Relaxed point defects in Zn2SiO4 (Pbca)

Each is one defect in a periodic cell, named by the atoms that it adds and removes. Nearby atoms may have rearranged, and its site needn't be the most stable one. Unless it was free, the lattice is the bulk crystal's, which may come from another functional.

One interstitial H atom (HO128Si32Zn64, charge +1), loosely relaxed in r2SCAN:
225
Lattice="0 10.9044 -9.6763 0 -10.9044 -9.6763 -12.2166 0 -9.6763" pbc="T T T"
O -11.623 -0.153 -26.812
Zn -11.272 -0.692 -24.983
O -9.628 -1.487 -24.373
O -11.749 3.961 -24.4
O -11.307 1.082 -23.971
O -8.706 1.492 -24.001
Zn -7.049 0.689 -23.412
Si -11.381 -4.089 -23.034
Si -10.008 1.358 -23.032
Zn -11.892 3.713 -22.463
Zn -9.495 -1.751 -22.413
O -11.186 -2.734 -22.113
O -10.221 2.698 -22.081
O -11.624 -5.305 -21.967
O -9.762 0.133 -21.971
O -3.645 0.144 -21.962
O -11.624 5.579 -21.977
O -6.707 0.146 -21.576
O -8.126 -2.736 -21.436
O -7.138 2.716 -21.432
Zn -8.806 3.718 -21.177
Zn -6.444 -1.736 -21.148
Si -8.321 -4.089 -20.512
Si -6.939 1.364 -20.508
Zn -11.284 6.126 -20.157
Zn -11.269 -4.762 -20.137
Zn -10.067 0.675 -20.15
Zn -3.982 0.692 -20.128
O -7.02 -4.372 -19.575
O -8.242 1.087 -19.562
O -2.132 1.076 -19.569
O -11.738 1.713 -19.564
O -11.748 -9.423 -19.537
O -9.624 -3.951 -19.538
O -5.638 1.484 -19.535
H -11.559 2.768 -19.522
O -9.645 6.871 -19.525
O -8.698 -6.943 -19.184
O -6.566 -1.488 -19.177
O -8.71 3.954 -19.176
O -11.299 -6.537 -19.147
O -3.96 -1.086 -19.132
O -10.081 -1.03 -19.124
O -11.334 4.161 -19.15
O -5.191 4.365 -19.136
Zn -7.051 -6.148 -18.577
Zn -8.201 -0.695 -18.558
Zn -2.108 -0.695 -18.566
Zn -7.039 4.74 -18.58
Si -9.999 -6.824 -18.208
Si -11.373 -1.364 -18.192
Si -5.265 -1.367 -18.199
Si -9.986 4.044 -18.18
Si -3.887 4.087 -18.199
Si -11.377 9.533 -18.203
Zn -11.878 -9.173 -17.569
Zn -9.486 -3.731 -17.57
Zn -3.394 -3.716 -17.554
Zn -5.752 1.732 -17.566
Zn -9.502 7.183 -17.558
O -10.195 -8.173 -17.279
O -11.177 -2.72 -17.287
O -5.073 -2.719 -17.275
O -10.162 2.685 -17.263
O -4.08 2.736 -17.272
O -11.182 8.181 -17.276
Zn -11.84 1.695 -17.236
O -9.752 -5.605 -17.142
O -3.634 -5.608 -17.133
O -11.622 -0.171 -17.098
O -5.516 -0.151 -17.131
O -9.842 5.29 -17.149
O -3.648 5.303 -17.129
O -6.698 -5.61 -16.742
O -8.576 -0.17 -16.73
O -2.457 -0.15 -16.732
O -6.721 5.307 -16.748
O -7.147 -8.177 -16.59
O -8.123 -2.73 -16.595
O -2.019 -2.719 -16.588
O -7.127 2.74 -16.604
O -1.037 2.734 -16.608
O -8.135 8.179 -16.594
Zn -8.83 -9.174 -16.305
Zn -6.439 -3.73 -16.309
Zn -0.334 -3.704 -16.293
Zn -8.761 1.707 -16.285
Zn -2.714 1.732 -16.303
Zn -6.446 7.185 -16.304
Si -6.949 -6.823 -15.67
Si -8.314 -1.386 -15.663
Si -2.211 -1.366 -15.663
Si -6.951 4.093 -15.675
Si -0.844 4.088 -15.69
Si -8.325 9.536 -15.672
Zn -10.095 -6.145 -15.313
Zn -4.006 -6.132 -15.296
Zn -11.27 -0.769 -15.253
Zn -5.158 -0.704 -15.304
Zn -10.111 4.767 -15.282
Zn -3.996 4.754 -15.298
O -5.646 -6.941 -14.695
O -8.251 -6.537 -14.734
O -2.154 -6.511 -14.721
O -9.608 -1.517 -14.676
O -3.51 -1.487 -14.686
O -7.01 -1.093 -14.735
O -0.906 -1.086 -14.725
O -11.761 3.959 -14.693
O -5.654 3.97 -14.697
O -8.263 4.37 -14.748
O -2.137 4.372 -14.74
O -7.025 9.819 -14.733
O -5.193 -9.829 -14.293
O -10.079 -4.378 -14.302
O -3.977 -4.363 -14.296
O -6.577 -3.966 -14.336
O -0.466 -3.967 -14.333
O -11.294 1.066 -14.333
O -5.182 1.066 -14.291
O -8.685 1.473 -14.326
O -2.578 1.484 -14.327
O -10.08 6.536 -14.298
O -3.972 6.532 -14.304
O -6.574 6.933 -14.336
Zn -2.124 6.155 -13.752
Zn -8.226 -4.757 -13.746
Zn -2.128 -4.733 -13.727
Zn -7.034 0.675 -13.726
Zn -0.933 0.679 -13.74
Zn -8.226 6.146 -13.735
Si -3.893 -9.545 -13.353
Si -11.379 -4.098 -13.365
Si -5.278 -4.086 -13.357
Si -10.002 1.355 -13.37
Si -3.883 1.36 -13.356
Si -5.271 6.813 -13.361
Zn -5.763 -7.186 -12.727
Zn -9.499 -1.746 -12.7
Zn -3.404 -1.739 -12.719
Zn -11.879 3.718 -12.711
Zn -5.78 3.719 -12.725
Zn -3.391 9.167 -12.716
O -10.2 2.709 -12.452
O -4.087 -8.191 -12.432
O -11.185 -2.755 -12.428
O -5.082 -2.735 -12.431
O -4.098 2.712 -12.437
O -5.072 8.164 -12.434
O -5.522 -5.303 -12.289
O -9.77 0.139 -12.299
O -3.614 0.152 -12.278
O -5.51 5.597 -12.29
O -8.575 -5.311 -11.912
O -2.459 -5.294 -11.897
O -6.693 0.138 -11.894
O -0.517 0.177 -11.87
O -8.572 5.598 -11.903
O -2.459 5.608 -11.913
O -1.036 -8.19 -11.757
O -7.143 2.708 -11.759
O -1.059 2.748 -11.769
O -8.141 -2.747 -11.726
O -2.022 -2.721 -11.745
O -2.011 8.164 -11.749
Zn -2.717 -7.182 -11.472
Zn -6.452 -1.744 -11.457
Zn -0.338 -1.743 -11.469
Zn -8.826 3.711 -11.477
Zn -2.765 3.746 -11.479
Zn -0.335 9.177 -11.471
Si -0.889 1.396 -10.869
Si -0.834 -9.542 -10.834
Si -8.331 -4.112 -10.826
Si -2.214 -4.082 -10.826
Si -6.946 1.36 -10.831
Si -2.207 6.811 -10.835
Zn -5.166 -4.764 -10.455
Zn -10.099 0.687 -10.46
Zn -5.165 6.154 -10.458
Zn -4.002 0.685 -10.449
O -7.03 -4.391 -9.891
O -0.906 -4.355 -9.894
O -3.517 -3.962 -9.853
O -8.249 1.074 -9.897
O -2.122 1.074 -9.886
O -5.645 1.485 -9.852
O -0.895 6.497 -9.902
O -3.499 6.926 -9.85
O -2.588 -6.935 -9.502
O -6.569 -1.493 -9.488
O -0.449 -1.433 -9.503
O -10.073 -1.096 -9.464
O -3.966 -1.08 -9.45
O -2.596 3.947 -9.505
O -5.195 4.374 -9.462
O -0.463 9.405 -9.5
Zn -0.932 -6.147 -8.916
Zn -8.223 -0.696 -8.894
Zn -2.127 -0.721 -8.879
Zn -0.991 4.785 -8.864
Si -5.27 -1.369 -8.512
Si -3.899 4.083 -8.525
Zn -3.391 -3.723 -7.881
Zn -5.782 1.725 -7.881
O -5.071 -2.721 -7.59
O -4.099 2.733 -7.601
O -5.511 -0.152 -7.445
O -0.596 -5.601 -7.079
O -8.573 -0.151 -7.062
O -2.442 -0.139 -7.055
O -0.587 5.309 -7.059
O -2.012 -2.708 -6.928
O -1.063 2.752 -6.893
Zn -0.338 -3.728 -6.64
Zn -2.757 1.732 -6.612
Si -2.211 -1.365 -5.99
Si -0.856 4.111 -5.972
Zn -5.17 -0.701 -5.611
O -3.511 -1.488 -5.016
O -0.911 -1.091 -5.047
O -0.462 -3.97 -4.666
O -2.589 1.485 -4.654
Zn -0.935 0.693 -4.057
O -0.585 0.149 -2.231

One interstitial H atom (HO128Si32Zn64, charge -1), relaxed in r2SCAN:
225
Lattice="0 10.9044 -9.6763 0 -10.9044 -9.6763 -12.2166 0 -9.6763" pbc="T T T"
O -11.625 -0.141 -26.814
Zn -11.258 -0.693 -24.987
O -9.626 -1.495 -24.366
O -11.761 3.963 -24.358
O -11.284 1.091 -24.001
O -8.69 1.501 -24.028
Zn -7.048 0.712 -23.407
Si -9.99 1.371 -23.053
Si -11.376 -4.093 -23.025
Zn -11.858 -7.168 -22.353
Zn -9.496 -1.732 -22.38
Zn -11.877 3.724 -22.387
O -11.187 -2.722 -22.128
O -10.191 2.71 -22.11
O -3.648 0.148 -21.974
O -9.742 0.156 -21.987
O -11.603 -5.286 -21.928
O -11.565 5.563 -21.875
O -6.697 0.152 -21.581
O -8.099 -2.762 -21.477
O -7.142 2.721 -21.44
Zn -6.439 -1.732 -21.153
Zn -8.832 3.718 -21.13
Si -8.272 -4.12 -20.553
Si -6.942 1.371 -20.515
Zn -10.107 0.758 -20.164
Zn -11.277 -4.668 -20.07
Zn -3.99 0.691 -20.14
Zn -11.266 6.155 -20.067
O -6.974 -4.378 -19.605
O -9.55 -4.007 -19.572
O -8.247 1.1 -19.585
O -2.141 1.089 -19.572
O -11.754 -9.401 -19.527
O -11.766 1.497 -19.509
O -5.639 1.493 -19.542
O -9.601 6.932 -19.494
O -8.699 -6.938 -19.192
O -6.574 -1.478 -19.181
O -10.078 -1.033 -19.247
O -8.703 3.95 -19.154
O -11.306 -6.489 -19.107
O -3.963 -1.087 -19.149
O -11.3 4.359 -19.108
O -5.188 4.366 -19.138
Zn -7.048 -6.133 -18.584
Zn -8.249 -0.691 -18.607
Zn -2.114 -0.692 -18.583
Zn -7.045 4.742 -18.57
Si -11.394 -1.416 -18.353
Si -9.991 -6.796 -18.2
Si -5.267 -1.36 -18.211
Si -10.005 4.06 -18.173
Si -3.883 4.1 -18.199
Si -11.383 9.542 -18.204
O -11.268 -2.935 -17.809
Zn -11.873 -9.15 -17.559
Zn -9.512 -3.7 -17.582
Zn -5.767 1.746 -17.572
Zn -3.399 -3.716 -17.53
Zn -11.843 1.604 -17.494
Zn -9.505 7.17 -17.524
O -10.188 -8.158 -17.284
O -5.082 -2.706 -17.274
O -10.201 2.701 -17.259
O -4.078 2.746 -17.276
O -11.188 8.188 -17.276
O -5.476 -0.127 -17.157
O -9.709 -5.598 -17.121
O -3.648 -5.601 -17.112
O -11.597 -0.308 -17.149
O -9.759 5.279 -17.105
O -3.655 5.322 -17.134
O -8.5 -0.15 -16.763
O -6.69 -5.596 -16.746
O -2.435 -0.136 -16.743
O -6.701 5.3 -16.739
O -7.137 -8.163 -16.602
O -8.15 -2.72 -16.572
O -2.003 -2.714 -16.595
O -7.146 2.733 -16.606
O -1.022 2.783 -16.612
O -8.126 8.184 -16.584
Zn -8.821 -9.165 -16.325
Zn -6.459 -3.711 -16.304
Zn -8.826 1.707 -16.289
Zn -2.688 1.76 -16.312
Zn -6.434 7.184 -16.318
Si -6.948 -6.809 -15.675
Si -2.184 -1.355 -15.678
Si -8.26 -1.343 -15.663
Si -6.953 4.08 -15.676
Si -0.842 4.129 -15.661
Si -8.328 9.542 -15.667
H -11.325 -2.661 -15.454
Zn -3.988 -6.163 -15.283
Zn -10.115 -6.122 -15.292
Zn -11.343 -1.02 -15.292
Zn -5.101 -0.659 -15.33
Zn -10.109 4.726 -15.274
Zn -4.011 4.746 -15.315
O -6.916 -1.085 -14.777
O -5.648 -6.936 -14.694
O -8.248 -6.532 -14.737
O -2.136 -6.546 -14.735
O -3.485 -1.482 -14.704
O -0.887 -1.075 -14.737
O -11.757 3.946 -14.664
O -5.655 3.957 -14.696
O -2.172 4.329 -14.74
O -8.252 4.364 -14.74
O -7.035 9.837 -14.726
O -9.473 -1.36 -14.603
O -11.268 0.988 -14.354
O -5.196 -9.805 -14.292
O -3.97 -4.374 -14.301
O -6.576 -3.979 -14.332
O -0.461 -3.981 -14.329
O -5.177 1.102 -14.308
O -8.67 1.491 -14.325
O -2.579 1.488 -14.344
O -10.084 6.52 -14.298
O -3.987 6.517 -14.31
O -6.574 6.947 -14.346
O -10.082 -4.423 -14.211
Zn -0.917 0.723 -13.762
Zn -8.225 6.15 -13.763
Zn -8.222 -4.771 -13.711
Zn -2.117 -4.767 -13.738
Zn -7.026 0.67 -13.749
Zn -2.186 6.078 -13.691
Si -3.889 -9.531 -13.357
Si -5.271 -4.09 -13.362
Si -10.001 1.312 -13.389
Si -3.88 1.374 -13.366
Si -5.277 6.816 -13.366
Si -11.403 -4.13 -13.296
Zn -5.771 -7.182 -12.724
Zn -9.5 -1.758 -12.7
Zn -3.404 -1.729 -12.741
Zn -5.772 3.715 -12.725
Zn -3.382 9.171 -12.741
O -10.204 2.682 -12.466
O -4.091 -8.185 -12.422
O -11.186 -2.754 -12.403
O -5.077 -2.734 -12.443
O -4.079 2.721 -12.435
O -5.069 8.161 -12.436
O -5.51 -5.302 -12.287
O -9.755 0.137 -12.274
O -3.645 0.151 -12.303
O -5.511 5.596 -12.3
O -8.529 -5.316 -11.867
O -2.491 -5.304 -11.909
O -6.69 0.144 -11.906
O -0.587 0.192 -11.931
O -8.51 5.563 -11.939
O -2.038 -2.745 -11.798
O -7.139 2.711 -11.759
O -2.497 5.596 -11.842
O -1.035 -8.168 -11.742
O -8.12 -2.746 -11.725
O -1.031 2.737 -11.738
O -2.036 8.181 -11.716
Zn -0.374 -1.708 -11.55
Zn -6.445 -1.737 -11.468
Zn -8.837 3.694 -11.493
Zn -2.72 -7.181 -11.448
Zn -2.719 3.707 -11.435
Si -2.235 -4.081 -10.85
Si -0.837 -9.526 -10.83
Si -8.306 -4.096 -10.802
Si -6.95 1.359 -10.838
Si -0.841 1.375 -10.824
Si -2.213 6.826 -10.796
Zn -5.163 -4.757 -10.452
Zn -10.113 0.701 -10.465
Zn -4.003 0.698 -10.473
Zn -5.131 6.137 -10.47
O -7.005 -4.376 -9.865
O -0.936 -4.357 -9.923
O -3.522 -3.947 -9.856
O -8.25 1.075 -9.899
O -2.161 1.103 -9.91
O -5.649 1.488 -9.862
O -0.914 6.529 -9.859
O -3.513 6.947 -9.818
O -0.511 -1.367 -9.619
O -2.571 -6.911 -9.484
O -6.58 -1.492 -9.499
O -10.08 -1.08 -9.461
O -3.98 -1.07 -9.466
O -2.588 3.957 -9.469
O -5.187 4.367 -9.452
O -0.463 9.423 -9.508
Zn -8.234 -0.7 -8.904
Zn -2.133 -0.669 -8.886
Zn -0.931 4.729 -8.883
Zn -0.934 -6.071 -8.845
Si -5.277 -1.365 -8.527
Si -3.894 4.088 -8.505
Zn -3.354 -3.698 -7.869
Zn -5.77 1.739 -7.894
O -5.069 -2.717 -7.61
O -4.09 2.737 -7.58
O -5.538 -0.147 -7.462
O -8.578 -0.151 -7.065
O -2.499 -0.149 -7.055
O -0.595 -5.525 -7.01
O -0.583 5.279 -7.047
O -2.005 -2.703 -6.886
O -1.002 2.696 -6.9
Zn -2.714 1.737 -6.618
Zn -0.333 7.168 -6.629
Zn -0.227 -3.604 -6.54
Si -2.265 -1.361 -5.968
Si -0.828 4.058 -5.983
Zn -5.199 -0.669 -5.626
O -3.595 -1.516 -5.032
O -1.047 -1.028 -4.957
O -2.59 1.517 -4.65
O -0.535 -4.099 -4.51
Zn -0.897 0.741 -4.087
O -0.586 0.175 -2.23
Zn -0.35 -1.713 -1.827

One interstitial Ni atom (NiO64Si16Zn32, charge +2, atomic moments summing to 1.9 μB), loosely relaxed in r2SCAN:
113
Lattice="-6.1083 0 -9.6763 -6.1083 0 9.6763 -6.1083 10.9044 0" pbc="T T T"
Ni -6.997 0.643 -8.508
Si -11.302 9.592 -8.457
Zn -9.485 7.176 -7.914
O -9.781 5.311 -7.483
O -11.174 8.252 -7.527
O -11.583 10.829 -7.379
O -7.156 2.671 -6.843
Zn -8.929 1.765 -6.574
Zn -5.403 1.834 -6.555
Si -7.001 4.102 -5.994
Zn -10.104 4.812 -5.644
Zn -11.263 9.924 -5.565
O -5.659 3.897 -5.063
O -13.118 9.812 -5.122
O -8.272 4.387 -5.035
O -9.561 9.406 -4.98
O -5.187 1.068 -4.721
O -8.7 1.45 -4.657
O -12.681 6.98 -4.69
O -10.075 6.572 -4.64
Zn -8.242 6.168 -4.053
Zn -7.065 0.65 -4.048
Si -10.011 1.367 -3.676
Si -3.878 1.379 -3.725
Si -11.377 6.851 -3.703
Zn -11.841 3.771 -3.085
Zn -5.783 3.745 -3.038
Zn -9.483 9.198 -2.998
O -4.087 2.756 -2.861
O -10.191 2.721 -2.753
O -11.181 8.219 -2.803
O -9.794 0.148 -2.604
O -3.698 0.182 -2.634
O -11.614 5.646 -2.623
O -5.514 5.622 -2.634
O -6.7 0.144 -2.248
O -8.55 5.645 -2.205
O -7.14 2.725 -2.092
O -14.244 8.178 -2.109
O -8.133 8.265 -1.918
Zn -6.411 9.234 -1.853
Zn -8.818 3.737 -1.793
Zn -12.565 9.162 -1.804
Si -6.936 1.367 -1.178
Si -14.436 6.83 -1.17
Si -8.308 6.827 -1.112
Zn -10.112 0.769 -0.759
Zn -11.27 6.137 -0.773
Zn -5.158 6.136 -0.798
Zn -3.948 0.656 -0.745
O -2.129 1.16 -0.277
O -8.238 1.088 -0.233
O -11.841 1.435 -0.207
O -5.623 1.458 -0.216
O -13.133 6.529 -0.236
O -6.997 6.585 -0.175
O -15.743 6.973 -0.194
O -9.606 6.941 -0.118
O -2.603 3.977 0.134
O -8.71 3.954 0.184
O -11.299 4.343 0.205
O -5.209 4.363 0.185
O -12.702 9.394 0.165
O -10.118 9.758 0.184
O -16.184 9.856 0.222
O -6.57 9.624 0.28
Zn -13.15 4.72 0.731
Zn -8.399 9.286 0.747
Zn -14.324 10.221 0.744
Zn -7.049 4.737 0.761
Si -3.898 4.097 1.116
Si -10.021 4.017 1.158
Si -11.422 9.513 1.151
Zn -5.74 1.742 1.733
Zn -9.634 7.04 1.895
O -4.077 2.741 2.039
O -10.129 2.653 2.085
O -11.21 8.178 2.094
O -11.597 10.76 2.19
O -9.813 5.204 2.273
O -8.416 10.818 2.469
O -12.865 5.275 2.584
O -6.745 5.326 2.589
O -8.149 8.262 2.576
O -14.681 10.711 2.591
O -7.075 2.763 2.729
O -14.248 8.161 2.755
Zn -8.657 1.693 2.964
Zn -12.592 7.148 3.034
Zn -6.462 7.165 3.019
Si -8.299 9.599 3.591
Si -6.933 4.11 3.672
Si -14.401 9.515 3.673
Zn -11.275 10.222 4.032
Zn -10.082 4.729 4.134
O -5.624 4.004 4.633
O -8.223 4.373 4.631
O -9.586 9.47 4.561
O -13.097 9.818 4.591
O -5.179 1.102 5.021
O -8.707 1.477 4.953
O -10.077 6.551 5.022
O -12.691 6.927 5.004
Zn -7.035 0.725 5.527
Zn -8.212 6.166 5.617
Si -11.379 6.834 5.969
Zn -9.49 9.193 6.588
O -11.183 8.204 6.87
O -6.766 0.161 7.367
O -8.595 5.623 7.432
O -7.141 2.761 7.487
Zn -8.838 3.742 7.834
Si -6.963 1.416 8.388

One interstitial Ni atom (NiO64Si16Zn32, charge +4, atomic moments summing to 1.9 μB), relaxed in r2SCAN:
113
Lattice="-6.1083 0 -9.6763 -6.1083 0 9.6763 -6.1083 10.9044 0" pbc="T T T"
Ni -7.015 0.546 -8.565
Si -11.322 9.567 -8.494
Zn -9.479 7.195 -7.913
O -9.768 5.329 -7.488
O -11.168 8.282 -7.504
O -11.694 10.855 -7.47
O -7.136 2.699 -6.843
Zn -8.898 1.813 -6.558
Zn -5.4 1.858 -6.55
Si -6.985 4.122 -6.002
Zn -10.098 4.816 -5.654
Zn -11.251 9.934 -5.564
O -13.105 9.836 -5.191
O -5.652 3.92 -5.059
O -8.269 4.404 -5.051
O -9.562 9.397 -4.963
O -5.169 1.057 -4.731
O -12.664 6.994 -4.681
O -8.7 1.478 -4.644
O -10.063 6.568 -4.623
Zn -7.065 0.651 -4.066
Zn -8.228 6.165 -4.063
Si -10.015 1.37 -3.671
Si -3.87 1.39 -3.72
Si -11.367 6.868 -3.687
Zn -11.837 3.784 -3.062
Zn -5.793 3.755 -3.038
Zn -9.479 9.216 -2.979
O -4.09 2.771 -2.865
O -11.165 8.225 -2.779
O -10.217 2.692 -2.701
O -9.813 0.125 -2.622
O -3.662 0.209 -2.609
O -5.489 5.636 -2.642
O -11.582 5.656 -2.604
O -6.687 0.154 -2.263
O -8.54 5.635 -2.215
O -7.139 2.73 -2.095
O -14.23 8.179 -2.148
O -8.126 8.281 -1.856
Zn -8.816 3.721 -1.784
Zn -12.563 9.181 -1.804
Si -6.931 1.372 -1.187
Si -14.422 6.847 -1.192
Si -8.268 6.79 -1.116
Zn -10.11 0.719 -0.771
Zn -5.118 6.136 -0.807
Zn -11.218 6.165 -0.756
Zn -3.967 0.621 -0.717
O -8.244 1.078 -0.253
O -13.103 6.523 -0.275
O -2.108 1.11 -0.212
O -5.623 1.472 -0.214
O -6.956 6.57 -0.182
O -15.711 6.991 -0.196
O -11.904 1.349 -0.131
O -9.54 6.958 -0.078
O -2.585 3.982 0.137
O -8.685 3.959 0.191
O -11.27 4.364 0.208
O -5.188 4.373 0.188
O -12.708 9.374 0.166
O -6.587 9.587 0.238
O -10.112 9.753 0.19
O -16.182 9.853 0.227
Zn -8.417 8.973 0.481
Zn -13.124 4.715 0.725
Zn -7.026 4.734 0.781
Zn -14.315 10.225 0.76
Si -3.879 4.102 1.123
Si -11.418 9.503 1.148
Si -9.995 4.013 1.167
Zn -5.727 1.746 1.741
Zn -9.646 7.03 2.005
O -10.124 2.634 2.062
O -4.068 2.756 2.05
O -11.213 8.168 2.092
O -11.613 10.758 2.176
O -9.786 5.183 2.297
O -2.235 -0.001 2.391
O -8.128 8.29 2.497
O -12.855 5.29 2.568
O -6.725 5.333 2.606
O -14.731 10.711 2.599
O -7.063 2.765 2.743
O -14.247 8.173 2.756
Zn -8.651 1.697 2.961
Zn -12.598 7.159 3.032
Zn -6.464 7.182 3.026
Si -8.263 9.64 3.485
Si -6.913 4.109 3.683
Si -14.409 9.52 3.679
Zn -11.277 10.235 4.016
Zn -10.058 4.704 4.16
O -9.553 9.531 4.461
O -8.2 4.383 4.648
O -13.096 9.834 4.589
O -5.607 4.013 4.654
O -5.18 1.114 5.017
O -8.699 1.5 4.958
O -10.053 6.558 5.001
O -12.683 6.928 5.002
Zn -7.03 0.752 5.506
Zn -8.196 6.188 5.619
Si -11.358 6.838 5.951
Zn -9.446 9.197 6.492
O -11.145 8.224 6.818
O -6.773 0.18 7.357
O -8.584 5.624 7.429
O -7.134 2.78 7.557
Zn -12.494 9.241 7.725
Zn -8.861 3.753 7.838
Si -6.981 1.406 8.391

One interstitial Ni atom (NiO64Si16Zn32), loosely relaxed in r2SCAN:
113
Lattice="-6.1083 0 -9.6763 -6.1083 0 9.6763 -6.1083 10.9044 0" pbc="T T T"
Ni -7.774 2.262 -8.495
Si -11.319 9.48 -8.536
Zn -9.461 7.161 -7.904
O -11.178 8.106 -7.646
O -9.78 5.302 -7.447
O -11.511 10.673 -7.439
O -7.269 2.783 -6.783
Zn -8.974 1.656 -6.524
Si -7.008 4.159 -5.941
Zn -10.118 4.782 -5.603
Zn -11.266 10.17 -5.593
O -5.687 3.989 -4.997
O -8.283 4.452 -4.977
O -9.592 9.405 -5.027
O -13.12 9.794 -5.039
O -12.691 6.94 -4.651
O -5.189 1.058 -4.637
O -8.682 1.484 -4.613
O -10.092 6.568 -4.624
Zn -7.032 0.677 -4.067
Zn -8.244 6.225 -4.021
Si -9.995 1.348 -3.659
Si -3.892 1.359 -3.703
Si -11.387 6.842 -3.678
Zn -11.834 3.763 -3.054
Zn -9.484 9.182 -3.059
Zn -5.782 3.722 -3.033
O -10.188 2.713 -2.766
O -4.095 2.716 -2.795
O -11.18 8.206 -2.782
O -9.733 0.116 -2.621
O -3.636 0.154 -2.622
O -11.616 5.636 -2.599
O -5.543 5.602 -2.598
O -6.674 0.152 -2.226
O -8.594 5.618 -2.201
O -7.142 2.715 -2.057
O -8.139 8.174 -2.078
O -14.221 8.155 -2.035
Zn -8.825 3.726 -1.799
Zn -12.549 9.172 -1.799
Zn -6.46 9.179 -1.803
Si -6.911 1.362 -1.149
Si -14.437 6.78 -1.147
Si -8.354 6.836 -1.137
Zn -9.975 0.6 -0.775
Zn -3.981 0.666 -0.798
Zn -5.213 6.161 -0.764
Zn -11.302 6.151 -0.749
O -11.612 1.435 -0.358
O -2.077 1.173 -0.313
O -8.173 1.034 -0.175
O -5.599 1.498 -0.189
O -13.163 6.47 -0.182
O -7.06 6.565 -0.188
O -15.75 6.902 -0.191
O -9.657 6.969 -0.165
O -2.729 3.966 0.132
O -8.724 3.938 0.177
O -11.306 4.371 0.197
O -5.292 4.396 0.237
O -12.583 9.395 0.169
O -6.529 9.465 0.17
O -16.107 9.738 0.218
O -9.978 9.872 0.259
Zn -13.171 4.665 0.794
Zn -7.121 4.781 0.798
Zn -14.25 10.132 0.8
Zn -8.121 10.312 0.869
Si -10.028 4.063 1.149
Si -3.997 4.104 1.167
Si -11.298 9.551 1.165
Zn -11.803 1.608 1.696
Zn -5.822 1.716 1.781
Zn -9.476 7.156 1.808
O -10.225 2.707 2.068
O -4.187 2.766 2.119
O -11.127 8.208 2.108
O -9.778 5.275 2.225
O -11.609 10.757 2.229
O -12.855 5.332 2.625
O -6.735 5.288 2.627
O -14.641 10.749 2.601
O -14.215 8.196 2.722
O -8.662 10.672 2.691
O -7.171 2.717 2.773
O -8.109 8.13 2.796
Zn -8.85 1.711 3.024
Zn -12.53 7.201 3.037
Zn -6.417 7.152 3.052
Si -6.971 4.07 3.692
Si -14.406 9.534 3.668
Si -8.326 9.463 3.734
Zn -10.13 4.73 4.061
Zn -11.236 10.162 4.054
O -8.273 4.356 4.628
O -13.099 9.807 4.597
O -5.659 3.969 4.657
O -9.62 9.336 4.715
O -5.156 1.057 5.037
O -8.703 1.477 4.994
O -12.685 6.961 5.019
O -10.097 6.509 5.063
Zn -7.03 0.702 5.533
Zn -8.236 6.145 5.598
Si -11.393 6.81 6.003
Zn -9.495 9.127 6.672
O -11.191 8.155 6.939
O -6.742 0.131 7.367
O -8.558 5.591 7.43
O -7.104 2.745 7.532
Zn -8.82 3.708 7.826
Si -6.84 1.381 8.407
